Relaxed crystal structures

Tm3Ru2Ga9 (Immm), relaxed in r2SCAN:
{"group": "Immm", "cell": {"a": 4.163, "b": 9.392, "c": 12.308}, "sites": [["Tm", "2a", 0, 0, 0], ["Tm", "4i", 0, 0, 0.301], ["Ru", "4h", 0, 0.1724, 0.5], ["Ga", "2d", 0.5, 0, 0.5], ["Ga", "8l", 0, 0.2837, 0.1337], ["Ga", "8l", 0, 0.3656, 0.3476]]}

Tm2RuCd2 (I4/mmm), relaxed in r2SCAN:
{"group": "I4/mmm", "cell": {"a": 3.383, "c": 18.88}, "sites": [["Tm", "4e", 0, 0, 0.4149], ["Ru", "2a", 0, 0, 0], ["Cd", "4e", 0, 0, 0.2035]]}

Tm4RuCd3 (P4/mmm), relaxed in r2SCAN:
{"group": "P4/mmm", "cell": {"a": 3.484, "c": 15.197}, "sites": [["Ru", "1a", 0, 0, 0], ["Tm", "2h", 0.5, 0.5, 0.1036], ["Cd", "2g", 0, 0, 0.2395], ["Tm", "2h", 0.5, 0.5, 0.3683], ["Cd", "1b", 0, 0, 0.5]]}

TmRuSi (Pnma), relaxed in r2SCAN:
{"group": "Pnma", "cell": {"a": 6.89, "b": 4.274, "c": 7.03}, "sites": [["Tm", "4c", 0.0128, 0.25, 0.1885], ["Ru", "4c", 0.3459, 0.25, 0.9347], ["Si", "4c", 0.1973, 0.25, 0.6067]]}

Tm2Mg3Ru (P4/mmm), relaxed in r2SCAN:
{"group": "P4/mmm", "cell": {"a": 3.341, "c": 12.262}, "sites": [["Tm", "2g", 0, 0, 0.368], ["Mg", "1a", 0, 0, 0], ["Mg", "2h", 0.5, 0.5, 0.164], ["Ru", "1d", 0.5, 0.5, 0.5]]}

Tm3Ru2Cd (P4/mmm), relaxed in r2SCAN:
{"group": "P4/mmm", "cell": {"a": 3.365, "c": 10.954}, "sites": [["Tm", "1a", 0, 0, 0], ["Tm", "2g", 0, 0, 0.2986], ["Ru", "2h", 0.5, 0.5, 0.1567], ["Cd", "1d", 0.5, 0.5, 0.5]]}

Tm4Ru3Zn (Im-3m), relaxed in r2SCAN:
{"group": "Im-3m", "cell": {"a": 6.731}, "sites": [["Tm", "8c", 0.25, 0.25, 0.25], ["Ru", "6b", 0, 0.5, 0.5], ["Zn", "2a", 0, 0, 0]]}

Tm4MgRu3 (Im-3m), relaxed in r2SCAN:
{"group": "Im-3m", "cell": {"a": 6.807}, "sites": [["Tm", "8c", 0.25, 0.25, 0.25], ["Ru", "6b", 0, 0.5, 0.5], ["Mg", "2a", 0, 0, 0]]}

Tm3RuZn2 (P-3m1), relaxed in r2SCAN:
{"group": "P-3m1", "cell": {"a": 4.83, "c": 5.972}, "sites": [["Tm", "1a", 0, 0, 0], ["Tm", "2d", "1/3", "2/3", 0.3427], ["Ru", "1b", 0, 0, 0.5], ["Zn", "2d", "1/3", "2/3", 0.8339]]}

Tm3RuZn2 (P4/mmm), relaxed in r2SCAN:
{"group": "P4/mmm", "cell": {"a": 3.427, "c": 10.415}, "sites": [["Ru", "1a", 0, 0, 0], ["Tm", "2h", 0.5, 0.5, 0.1533], ["Zn", "2g", 0, 0, 0.3295], ["Tm", "1d", 0.5, 0.5, 0.5]]}
